Relaxed structures from a DFT study of a C dangling bond (backed by three C, a C on a Si site of the top layer) near the interface of SiO2 on the polar faces of 4H-SiC (model 4)

They can include metastable forms and reference structures, such as a clean host or a free molecule. Learned potentials proposed many of the starting structures, and made any amorphous part.

A reaction's end (C92H10NO62Si118, net moment 1 μB), relaxed in r2SCAN:
283
Lattice="11.0972 0 0 -0.4268 11.089 0 -0.2095 -0.4619 25.8273" pbc="T T T"
C 10.223 9.222 0.545
C 8.894 4.127 0.637
C 1.655 0.4 0.702
C 9.748 1.13 0.71
C 6.722 1.924 0.68
C 0.771 3.336 0.703
C 7.185 9.972 0.672
C 4.189 10.672 0.733
C 3.778 2.581 0.821
C 5.93 4.723 0.803
C 2.956 5.54 0.769
C -0.034 6.286 0.751
C 8.055 7.039 0.781
C 5.08 7.743 0.816
C 2.191 8.567 0.756
Si 6.324 0.159 1.249
Si 8.929 10.466 1.249
Si 0.36 1.615 1.338
Si 8.461 2.378 1.292
Si 2.489 3.824 1.349
Si 10.604 4.577 1.335
Si 1.689 6.794 1.297
Si 9.779 7.527 1.301
Si 0.814 9.754 1.303
Si 3.358 0.848 1.369
Si 7.637 5.311 1.366
Si 4.654 6.013 1.356
Si 6.78 8.246 1.372
Si 5.454 3.064 1.509
Si 3.851 8.977 1.506
C 6.359 0.135 3.188
C 0.374 1.606 3.227
C 8.482 2.356 3.204
C 2.5 3.82 3.248
C 10.613 4.565 3.228
C 1.673 6.797 3.212
C 9.776 7.531 3.209
C 0.806 9.732 3.207
C 8.922 10.468 3.174
C 3.365 0.853 3.258
C 5.487 3.066 3.341
C 7.635 5.301 3.255
C 4.666 6.024 3.256
C 6.786 8.264 3.256
C 3.819 8.993 3.339
Si 9.761 1.111 3.834
Si -0.042 6.299 3.842
Si 10.195 9.246 3.843
Si 7.213 9.992 3.84
Si 1.652 0.369 3.861
Si 6.79 1.84 3.877
Si 3.768 2.581 3.904
Si 0.794 3.332 3.864
Si 8.914 4.069 3.866
Si 5.935 4.805 3.903
Si 2.942 5.55 3.859
Si 8.073 7.032 3.865
Si 5.095 7.75 3.907
Si 2.086 8.505 3.877
Si 4.238 10.733 3.888
C 1.655 0.37 5.749
C 9.763 1.109 5.734
C 0.797 3.327 5.749
C 2.939 5.55 5.745
C -0.046 6.29 5.735
C 10.195 9.249 5.736
C 7.212 9.991 5.738
C 6.791 1.844 5.764
C 3.783 2.585 5.777
C 8.916 4.063 5.754
C 5.934 4.805 5.776
C 8.067 7.027 5.753
C 5.084 7.76 5.779
C 2.081 8.508 5.758
C 4.232 10.731 5.769
Si 8.066 0.616 6.395
Si 5.081 1.359 6.404
Si 2.074 2.098 6.392
Si 10.192 2.83 6.39
Si 7.215 3.571 6.401
Si 4.218 4.316 6.386
Si 1.23 5.054 6.372
Si 9.346 5.79 6.379
Si 6.359 6.529 6.399
Si 3.366 7.273 6.39
Si 0.375 8.015 6.384
Si 8.489 8.757 6.378
Si 5.51 9.494 6.397
Si 2.516 10.233 6.389
Si 10.617 10.972 6.379
C -0.051 -0.111 8.274
C 8.062 0.618 8.293
C 5.082 1.357 8.295
C 2.078 2.104 8.28
C 10.193 2.828 8.295
C 7.216 3.572 8.297
C 4.22 4.312 8.268
C 1.231 5.05 8.259
C 9.342 5.788 8.271
C 6.347 6.528 8.279
C 3.364 7.271 8.277
C 0.374 8.015 8.279
C 8.486 8.755 8.272
C 5.508 9.494 8.295
C 2.517 10.233 8.281
Si 1.662 0.378 8.9
Si 9.762 1.102 8.932
Si 6.788 1.851 8.929
Si 3.793 2.589 8.888
Si 0.801 3.339 8.914
Si 8.926 4.068 8.926
Si 5.923 4.801 8.903
Si 2.937 5.539 8.888
Si -0.044 6.278 8.89
Si 8.052 7.022 8.883
Si 5.07 7.766 8.909
Si 2.089 8.505 8.909
Si 10.192 9.258 8.901
Si 7.216 9.985 8.927
Si 4.222 10.721 8.928
C 8.043 7.018 10.748
C 1.666 0.386 10.777
C 9.754 1.098 10.839
C 6.788 1.854 10.829
C 3.796 2.584 10.762
C 0.8 3.344 10.816
C 8.929 4.071 10.83
C 5.914 4.792 10.789
C 2.936 5.526 10.762
C -0.038 6.277 10.763
C 5.068 7.766 10.792
C 2.096 8.502 10.788
C 10.199 9.262 10.78
C 7.217 9.987 10.826
C 4.221 10.722 10.826
Si 9.768 7.516 11.324
Si 3.371 0.884 11.417
Si 0.373 1.606 11.411
Si 5.475 3.066 11.424
Si 2.531 3.797 11.409
Si 7.619 5.296 11.404
Si 4.629 6.04 11.387
Si 1.67 6.771 11.402
Si 6.782 8.257 11.417
Si 0.825 9.742 11.41
Si 6.362 0.126 11.463
Si 8.493 2.353 11.478
Si 10.632 4.591 11.492
Si 3.79 8.988 11.485
Si 8.921 10.449 11.514
C 9.75 7.505 13.128
C 3.409 1.037 13.344
C 0.354 1.61 13.272
C 2.647 3.667 13.324
C 7.576 5.277 13.289
C 4.609 6.045 13.26
C 1.697 6.705 13.252
C 6.798 8.247 13.305
C 0.86 9.788 13.264
C 6.37 0.142 13.363
C 8.472 2.367 13.407
C 5.316 3.018 13.355
C 3.814 9.005 13.388
C 10.649 4.604 13.487
C 8.917 10.423 13.527
C 3.787 2.571 13.764
Si 8.109 7.024 13.809
Si 1.664 0.403 13.872
Si 0.843 3.289 13.94
Si 5.826 4.802 13.87
Si 2.936 5.489 13.879
Si 5.1 7.737 13.902
Si 4.22 10.74 13.923
Si 9.778 1.103 13.986
Si 6.755 1.862 13.99
Si 8.873 4.118 14.011
Si -0.015 6.494 13.974
Si 10.336 9.084 13.979
Si 7.146 9.942 14.037
Si 1.922 8.426 14.143
C 0.213 7.967 15.2
N 3.785 2.567 15.301
O 8.377 6.975 15.431
O 1.524 0.49 15.534
O 5.626 4.882 15.517
O 2.84 5.363 15.521
O 5.379 7.502 15.524
O 10.044 1.222 15.629
O 6.89 1.957 15.634
O 0.909 3.024 15.607
O 8.611 4.347 15.641
O 4.261 10.77 15.591
H 4.071 1.649 15.661
H 2.844 2.774 15.66
H 4.427 3.278 15.671
O 6.749 9.874 15.669
Si 0.448 1.542 16.175
H 0.279 8.046 16.275
Si 8.447 5.745 16.481
Si 5.604 6.218 16.491
Si 5.445 10.238 16.592
Si 2.892 5.535 17.123
Si 6.741 1.867 17.24
O 7.025 5.994 17.291
O 9.76 5.746 17.413
O 1.433 6.119 17.523
O 4.303 6.296 17.468
O 6.261 0.374 17.568
O 5.515 2.87 17.595
O 4.841 9.223 17.725
O 0.558 1.484 17.764
O 3.209 4.131 17.893
O 8.028 2.059 18.21
Si -0.039 6.222 18.228
O -0.371 7.77 18.591
Si 4.471 3.462 18.684
O 10.493 10.399 19.133
Si 0.237 0.889 19.23
Si 4.575 9.631 19.287
O 3.942 -0.241 19.45
O 3.742 2.309 19.495
O 0.054 5.243 19.539
Si -0.022 8.969 19.616
O 5.4 4.343 19.689
O 1.582 9.024 19.736
O 10.118 1.793 19.823
Si 8.501 1.986 19.781
O 5.966 9.986 19.974
O 1.589 0.95 20.12
Si 3.207 0.982 20.199
O 2.256 6.48 20.209
O 4.025 8.377 20.157
O 7.925 3.392 20.391
Si 2.527 8.035 20.601
O 7.939 0.769 20.704
Si 1.091 5.466 20.744
Si 6.448 3.904 20.867
O 8.262 9.288 20.925
O -0.508 8.521 21.097
Si 7.062 10.346 21.064
O 1.822 4.169 21.39
O 5.802 2.607 21.579
O 8.586 6.766 21.72
O 3.651 1.089 21.762
Si 9.162 8.278 21.796
O 6.553 5.152 21.883
O 0.402 6.194 22.015
O 2.152 8.226 22.182
Si 4.577 2.172 22.52
O 6.547 10.079 22.582
Si 7.505 6.121 22.751
O 3.793 3.524 22.946
Si 2.451 4.387 22.892
Si 1.396 7.042 23.014
O 2.621 5.969 23.284
O 6.646 7.391 23.371
O 9.189 8.584 23.401
Si 6.252 8.959 23.725
O 5.215 1.552 23.88
O 8.257 5.188 23.885
O 4.645 9.04 23.939
O 7.661 2.563 24.036
O 2.979 -0.337 24.133
O 1.016 1.448 24.1
O 10.13 3.257 24.084
O 1.474 3.947 24.074
O -0.014 10.078 24.066
O 0.336 7.485 24.156
Si 10.381 8.697 24.508
Si 8.664 3.74 24.573
Si 1.484 0.017 24.674
Si 0.484 2.858 24.685
Si 6.283 2.287 24.857
Si 3.474 9.634 24.87
O 7.044 9.485 25.041
O 5.752 3.847 25.21
O 2.46 8.338 25.192
H 9.545 0.679 25.437
H 2.783 5.088 25.506
H -0.247 5.807 25.484
H 7.808 6.576 25.518
H 3.633 2.131 25.555
H 4.81 7.286 25.551

A reaction's end (C92H10NO62Si118, net moment 1 μB), relaxed in HSE06:
283
Lattice="11.0972 0 0 -0.4268 11.089 0 -0.2095 -0.4619 25.8273" pbc="T T T"
C 10.214 9.208 0.563
C 1.644 0.387 0.722
C 9.737 1.118 0.726
C 6.71 1.912 0.697
C 0.762 3.325 0.716
C 8.883 4.114 0.658
C 7.173 9.96 0.679
C 3.77 2.568 0.839
C 5.921 4.709 0.813
C 2.945 5.528 0.785
C -0.043 6.275 0.769
C 8.046 7.026 0.802
C 5.069 7.731 0.834
C 2.183 8.557 0.77
C 4.179 10.659 0.755
Si 6.315 0.146 1.266
Si 8.45 2.366 1.306
Si 10.594 4.564 1.348
Si 1.681 6.784 1.314
Si 9.77 7.515 1.319
Si 0.804 9.74 1.321
Si 8.918 10.453 1.262
Si 3.348 0.836 1.386
Si 0.35 1.603 1.351
Si 2.479 3.811 1.362
Si 7.626 5.299 1.384
Si 4.646 5.999 1.369
Si 6.771 8.235 1.388
Si 5.445 3.052 1.527
Si 3.841 8.964 1.526
C 6.352 0.124 3.198
C 0.365 1.594 3.236
C 8.472 2.344 3.214
C 10.605 4.553 3.238
C 1.665 6.785 3.223
C 9.767 7.519 3.221
C 0.797 9.72 3.219
C 8.913 10.456 3.182
C 3.357 0.841 3.27
C 2.492 3.807 3.257
C 7.627 5.289 3.268
C 4.659 6.011 3.266
C 6.779 8.253 3.268
C 5.48 3.055 3.356
C 3.812 8.98 3.355
Si 9.752 1.099 3.839
Si -0.05 6.286 3.847
Si 10.185 9.234 3.849
Si 7.205 9.982 3.847
Si 1.644 0.357 3.865
Si 6.783 1.828 3.886
Si 3.761 2.568 3.91
Si 0.785 3.32 3.868
Si 8.906 4.056 3.873
Si 5.928 4.793 3.913
Si 2.935 5.537 3.863
Si 8.065 7.02 3.873
Si 5.09 7.737 3.914
Si 2.078 8.493 3.884
Si 4.232 10.722 3.895
C 1.649 0.359 5.75
C 9.754 1.098 5.735
C 0.789 3.315 5.748
C 2.935 5.536 5.745
C -0.054 6.278 5.736
C 10.185 9.237 5.737
C 7.204 9.98 5.742
C 6.784 1.832 5.771
C 3.78 2.571 5.779
C 8.909 4.05 5.758
C 5.931 4.794 5.783
C 8.059 7.014 5.757
C 5.08 7.748 5.782
C 2.075 8.496 5.76
C 4.229 10.719 5.772
Si 8.059 0.604 6.398
Si 5.076 1.346 6.407
Si 2.07 2.09 6.385
Si 10.185 2.818 6.389
Si 7.21 3.558 6.405
Si 4.215 4.302 6.383
Si 1.224 5.042 6.365
Si 9.338 5.777 6.379
Si 6.353 6.517 6.404
Si 3.364 7.26 6.382
Si 0.367 8.003 6.376
Si 8.479 8.744 6.376
Si 5.505 9.482 6.4
Si 2.513 10.223 6.383
Si 10.609 10.962 6.373
C 1.228 5.042 8.246
C -0.058 -0.12 8.261
C 8.056 0.605 8.292
C 5.079 1.341 8.298
C 2.076 2.099 8.265
C 10.187 2.816 8.289
C 7.212 3.558 8.3
C 4.222 4.295 8.259
C 9.333 5.775 8.268
C 6.341 6.516 8.284
C 3.366 7.257 8.263
C 0.367 8.004 8.265
C 8.474 8.743 8.265
C 5.504 9.482 8.298
C 2.517 10.223 8.268
Si 1.659 0.375 8.869
Si 9.755 1.091 8.926
Si 6.784 1.837 8.934
Si 3.791 2.575 8.882
Si 0.797 3.331 8.898
Si 8.921 4.054 8.925
Si 5.92 4.786 8.901
Si 2.94 5.522 8.864
Si -0.052 6.266 8.87
Si 8.046 7.01 8.88
Si 5.065 7.756 8.909
Si 2.09 8.491 8.871
Si 10.179 9.247 8.874
Si 7.212 9.976 8.929
Si 4.219 10.705 8.927
C 1.664 0.384 10.731
C 2.948 5.508 10.727
C -0.044 6.264 10.739
C 8.04 7.008 10.746
C 2.094 8.482 10.741
C 10.182 9.251 10.745
C 9.748 1.088 10.826
C 6.786 1.839 10.831
C 3.796 2.568 10.751
C 0.797 3.34 10.788
C 8.927 4.058 10.827
C 5.914 4.78 10.784
C 5.063 7.76 10.803
C 7.215 9.98 10.831
C 4.219 10.7 10.835
Si 1.675 6.74 11.332
Si 9.767 7.508 11.304
Si 0.813 9.736 11.304
Si 3.364 0.87 11.407
Si 0.369 1.603 11.375
Si 5.476 3.054 11.428
Si 2.527 3.786 11.387
Si 7.618 5.282 11.404
Si 4.631 6.023 11.382
Si 6.783 8.251 11.416
Si 6.359 0.118 11.474
Si 8.491 2.34 11.489
Si 10.632 4.58 11.477
Si 3.765 8.971 11.466
Si 8.924 10.447 11.511
C 9.76 7.504 13.117
C 0.858 9.767 13.123
C 0.359 1.608 13.213
C 1.719 6.676 13.174
C 2.667 3.642 13.306
C 7.576 5.267 13.286
C 4.612 6.029 13.253
C 6.791 8.248 13.305
C 6.358 0.124 13.377
C 3.401 1.047 13.353
C 8.471 2.356 13.412
C 5.286 2.998 13.369
C 3.74 8.979 13.44
C 10.667 4.605 13.467
C 8.94 10.417 13.537
C 3.779 2.566 13.593
Si 1.632 0.377 13.795
Si 8.112 7.013 13.796
Si 0.867 3.264 13.925
Si 5.819 4.772 13.882
Si 2.952 5.445 13.866
Si 0.015 6.474 13.901
Si 5.1 7.713 13.906
Si 1.908 8.417 13.887
Si 10.367 9.103 13.905
Si 9.82 1.118 14.024
Si 6.739 1.863 14.015
Si 8.884 4.111 14.008
Si 4.194 10.761 13.955
Si 7.154 9.941 14.052
C 0.397 8.014 15.107
O 1.318 0.207 15.389
O 8.451 6.994 15.406
O 0.885 3.019 15.545
O 5.673 4.912 15.512
O 2.843 5.424 15.506
O 5.386 7.516 15.52
O 10.151 1.274 15.607
O 8.639 4.374 15.631
O 4.243 10.686 15.604
O 6.921 1.953 15.651
O 6.759 9.874 15.68
H 3.173 1.951 16.033
Si 0.649 1.504 16.201
H 0.4 8.084 16.187
Si 8.485 5.768 16.466
Si 5.64 6.226 16.477
Si 5.45 10.231 16.599
N 2.572 1.703 16.812
Si 2.928 5.55 17.11
H 2.946 0.847 17.204
Si 6.736 1.873 17.253
O 7.07 6.041 17.269
O 9.809 5.786 17.382
O 4.338 6.309 17.447
H 2.634 2.455 17.483
O 1.472 6.143 17.521
O 6.233 0.383 17.56
O 5.541 2.901 17.619
O 0.285 1.388 17.77
O 4.847 9.23 17.75
O 3.239 4.197 17.967
Si 0 6.244 18.221
O 7.998 2.032 18.27
O -0.326 7.792 18.582
Si 4.522 3.502 18.707
Si 0.167 0.88 19.266
Si 4.569 9.659 19.302
O 10.448 10.386 19.256
O 3.932 -0.205 19.432
O 3.773 2.351 19.521
O 0.078 5.265 19.53
O 5.437 4.377 19.718
Si -0.037 8.959 19.662
Si 8.48 1.977 19.834
O 1.562 9.054 19.804
O 10.092 1.788 19.933
O 5.951 10.007 20.002
O 1.591 0.998 20.05
Si 3.201 1.019 20.194
O 2.255 6.507 20.234
O 4.005 8.42 20.186
O 7.921 3.389 20.444
Si 2.519 8.056 20.64
Si 1.099 5.478 20.748
O 7.913 0.767 20.767
Si 6.45 3.909 20.907
O 8.238 9.278 20.964
O 10.556 8.455 21.113
Si 7.044 10.343 21.101
O 1.829 4.18 21.389
O 5.78 2.615 21.596
O 3.628 1.104 21.762
O 8.552 6.753 21.76
Si 9.133 8.26 21.825
O 6.533 5.14 21.939
O 0.401 6.177 22.028
O 2.145 8.217 22.221
Si 4.559 2.178 22.532
O 6.517 10.056 22.61
Si 7.484 6.11 22.796
Si 2.431 4.381 22.9
O 3.772 3.521 22.965
Si 1.382 7.026 23.031
O 2.6 5.955 23.312
O 6.628 7.377 23.418
O 9.179 8.572 23.426
Si 6.23 8.944 23.755
O 5.198 1.559 23.891
O 8.242 5.177 23.923
O 4.626 9.021 23.973
O 0.991 1.426 24.124
O 7.647 2.553 24.063
O 10.111 3.24 24.108
O 1.45 3.922 24.069
O -0.02 10.059 24.088
O 2.966 -0.349 24.16
O 0.323 7.468 24.171
Si 10.374 8.681 24.526
Si 8.65 3.726 24.598
Si 1.47 0.001 24.697
Si 0.466 2.841 24.698
Si 6.267 2.28 24.875
Si 3.456 9.62 24.897
O 7.019 9.475 25.067
O 5.744 3.835 25.24
O 2.441 8.331 25.226
H 9.534 0.669 25.454
H 2.768 5.076 25.522
H -0.254 5.802 25.503
H 7.8 6.559 25.54
H 3.629 2.115 25.574
H 4.798 7.278 25.57

A reaction's end (C92H10NO62Si118, net moment 1 μB), relaxed in HSE06:
283
Lattice="11.0972 0 0 -0.4268 11.089 0 -0.2095 -0.4619 25.8273" pbc="T T T"
C 10.217 9.211 0.561
C 1.646 0.391 0.728
C 9.739 1.123 0.73
C 6.711 1.917 0.699
C 0.763 3.329 0.723
C 8.885 4.121 0.658
C 7.176 9.962 0.674
C 3.771 2.572 0.845
C 5.923 4.713 0.818
C 2.947 5.532 0.792
C -0.039 6.28 0.774
C 8.048 7.029 0.804
C 5.071 7.735 0.839
C 2.186 8.561 0.772
C 4.181 10.663 0.759
Si 6.318 0.149 1.266
Si 8.452 2.371 1.309
Si 1.683 6.789 1.321
Si 9.772 7.519 1.322
Si 0.806 9.743 1.323
Si 8.92 10.456 1.262
Si 3.35 0.839 1.392
Si 0.352 1.607 1.358
Si 2.48 3.816 1.37
Si 10.596 4.57 1.354
Si 7.627 5.303 1.389
Si 4.647 6.003 1.376
Si 6.772 8.239 1.391
Si 5.446 3.055 1.532
Si 3.843 8.968 1.531
C 6.354 0.126 3.201
C 0.367 1.597 3.244
C 8.474 2.348 3.218
C 10.606 4.556 3.245
C 1.666 6.789 3.23
C 9.769 7.523 3.226
C 0.798 9.723 3.223
C 8.915 10.458 3.185
C 3.357 0.844 3.277
C 2.493 3.811 3.265
C 7.628 5.292 3.274
C 4.659 6.015 3.273
C 6.779 8.255 3.272
C 5.48 3.057 3.361
C 3.812 8.984 3.361
Si 9.753 1.101 3.845
Si 1.645 0.359 3.874
Si 6.784 1.83 3.89
Si 3.761 2.572 3.919
Si 0.786 3.323 3.877
Si 8.908 4.059 3.88
Si 5.928 4.796 3.919
Si 2.935 5.541 3.873
Si -0.049 6.29 3.855
Si 8.066 7.023 3.879
Si 5.089 7.74 3.921
Si 2.078 8.497 3.893
Si 10.187 9.237 3.856
Si 7.207 9.984 3.853
Si 4.233 10.725 3.902
C 9.756 1.1 5.743
C -0.053 6.281 5.745
C 10.188 9.24 5.746
C 7.205 9.982 5.748
C 1.649 0.361 5.76
C 6.785 1.834 5.775
C 3.777 2.575 5.79
C 0.79 3.317 5.76
C 8.91 4.053 5.765
C 5.928 4.795 5.788
C 2.933 5.54 5.756
C 8.06 7.017 5.763
C 5.078 7.751 5.79
C 2.075 8.499 5.77
C 4.227 10.722 5.779
Si 8.06 0.606 6.404
Si 5.075 1.35 6.412
Si 2.068 2.089 6.4
Si 10.185 2.82 6.398
Si 7.209 3.561 6.409
Si 4.212 4.307 6.394
Si 1.224 5.044 6.379
Si 9.34 5.78 6.386
Si 6.353 6.519 6.407
Si 3.359 7.263 6.397
Si 0.368 8.006 6.391
Si 8.482 8.747 6.385
Si 5.504 9.485 6.405
Si 2.511 10.225 6.397
Si 10.611 10.963 6.386
C -0.056 -0.12 8.278
C 8.057 0.608 8.298
C 5.077 1.347 8.3
C 2.073 2.094 8.285
C 10.187 2.817 8.3
C 7.211 3.562 8.303
C 4.215 4.302 8.273
C 1.225 5.04 8.262
C 9.336 5.777 8.275
C 6.341 6.517 8.284
C 3.358 7.261 8.281
C 0.368 8.006 8.282
C 8.48 8.745 8.276
C 5.502 9.485 8.3
C 2.512 10.224 8.285
Si 1.657 0.369 8.901
Si 9.756 1.091 8.936
Si 6.782 1.841 8.932
Si 3.788 2.579 8.889
Si 0.795 3.329 8.917
Si 8.921 4.058 8.928
Si 5.918 4.79 8.904
Si 2.932 5.529 8.888
Si -0.049 6.267 8.889
Si 8.046 7.011 8.882
Si 5.064 7.756 8.91
Si 2.083 8.495 8.909
Si 10.187 9.249 8.899
Si 7.211 9.975 8.929
Si 4.217 10.711 8.93
C 8.036 7.007 10.743
C 1.662 0.376 10.775
C 9.749 1.086 10.84
C 6.783 1.844 10.829
C 3.791 2.573 10.759
C 0.795 3.334 10.815
C 8.926 4.061 10.83
C 5.909 4.78 10.789
C 2.931 5.514 10.759
C -0.042 6.266 10.758
C 5.063 7.756 10.79
C 2.091 8.492 10.783
C 10.193 9.253 10.775
C 7.212 9.977 10.825
C 4.217 10.711 10.825
Si 9.762 7.505 11.309
Si 3.367 0.874 11.414
Si 0.369 1.595 11.405
Si 5.47 3.054 11.422
Si 2.527 3.785 11.406
Si 7.614 5.285 11.398
Si 4.623 6.03 11.382
Si 1.666 6.761 11.395
Si 6.776 8.246 11.411
Si 0.82 9.731 11.402
Si 6.357 0.115 11.46
Si 8.489 2.343 11.476
Si 10.629 4.583 11.49
Si 3.784 8.978 11.48
Si 8.916 10.437 11.513
C 9.744 7.494 13.109
C 1.694 6.692 13.241
C 3.408 1.034 13.336
C 0.35 1.6 13.263
C 5.305 3.004 13.35
C 2.65 3.65 13.317
C 7.57 5.265 13.28
C 4.603 6.034 13.251
C 6.793 8.236 13.295
C 0.856 9.778 13.252
C 6.368 0.132 13.357
C 8.469 2.358 13.401
C 3.808 8.995 13.377
C 10.649 4.598 13.48
C 8.914 10.406 13.521
C 3.783 2.56 13.755
Si 8.105 7.012 13.793
Si 1.661 0.394 13.859
Si 0.842 3.277 13.928
Si 5.82 4.79 13.857
Si 2.932 5.476 13.869
Si 5.094 7.728 13.888
Si 4.216 10.729 13.912
Si 9.776 1.091 13.973
Si 6.751 1.854 13.983
Si 8.872 4.111 14
Si -0.02 6.486 13.95
Si 10.332 9.07 13.955
Si 7.139 9.93 14.028
Si 1.911 8.413 14.134
C 0.192 7.952 15.177
N 3.778 2.554 15.276
O 8.383 6.969 15.411
O 1.519 0.475 15.517
O 5.622 4.874 15.501
O 2.834 5.351 15.509
O 5.376 7.491 15.507
O 10.043 1.207 15.613
H 4.063 1.637 15.636
O 6.89 1.95 15.627
H 2.837 2.757 15.633
O 0.909 3.004 15.591
O 8.619 4.348 15.627
O 4.257 10.758 15.578
H 4.417 3.262 15.651
O 6.737 9.859 15.656
Si 0.444 1.525 16.157
H 0.266 8.035 16.25
Si 8.451 5.745 16.464
Si 5.604 6.209 16.469
Si 5.437 10.226 16.58
Si 2.895 5.524 17.109
Si 6.737 1.851 17.231
O 7.027 5.991 17.264
O 9.761 5.751 17.399
O 4.304 6.288 17.443
O 1.437 6.102 17.517
O 6.263 0.358 17.551
O 5.508 2.848 17.586
O 0.547 1.465 17.746
O 4.83 9.227 17.725
O 3.222 4.128 17.884
O 8.011 2.039 18.216
Si -0.036 6.218 18.215
O -0.358 7.767 18.575
Si 4.477 3.452 18.675
O 10.495 10.391 19.126
Si 0.233 0.879 19.215
Si 4.563 9.632 19.286
O 3.933 -0.24 19.456
O 3.739 2.31 19.493
O 0.049 5.247 19.531
Si -0.029 8.96 19.61
O 5.415 4.325 19.676
O 1.57 9.017 19.75
O 10.109 1.772 19.808
Si 8.493 1.964 19.782
O 5.947 9.987 19.986
O 1.585 0.955 20.104
Si 3.201 0.987 20.197
O 2.246 6.474 20.217
O 4.009 8.376 20.152
O 7.923 3.369 20.394
Si 2.518 8.027 20.605
O 7.936 0.751 20.713
Si 1.076 5.467 20.743
Si 6.451 3.896 20.863
O 8.236 9.271 20.94
O 10.562 8.513 21.082
Si 7.044 10.335 21.077
O 1.79 4.168 21.398
O 5.798 2.612 21.586
O 8.581 6.761 21.744
O 3.643 1.103 21.76
Si 9.149 8.273 21.805
O 6.559 5.148 21.872
O 0.383 6.197 22.008
O 2.144 8.212 22.185
Si 4.569 2.185 22.52
O 6.525 10.063 22.593
Si 7.494 6.113 22.761
O 3.781 3.537 22.928
Si 2.427 4.378 22.892
Si 1.377 7.033 23.009
O 2.588 5.956 23.291
O 6.633 7.381 23.38
O 9.193 8.584 23.407
Si 6.237 8.947 23.74
O 5.2 1.577 23.888
O 8.232 5.177 23.9
O 4.633 9.031 23.969
O 0.984 1.429 24.13
O 7.653 2.557 24.067
O 10.12 3.263 24.11
O 1.475 3.914 24.082
O -0.014 10.065 24.091
O 2.97 -0.344 24.165
O 0.33 7.476 24.16
Si 10.378 8.686 24.52
Si 8.652 3.737 24.595
Si 1.474 0.007 24.702
Si 0.471 2.847 24.706
Si 6.271 2.288 24.878
Si 3.462 9.624 24.9
O 7.026 9.461 25.059
O 5.747 3.842 25.245
O 2.448 8.334 25.228
H 9.54 0.675 25.459
H 2.769 5.078 25.529
H -0.249 5.807 25.507
H 7.801 6.559 25.542
H 3.629 2.119 25.58
H 4.799 7.282 25.575
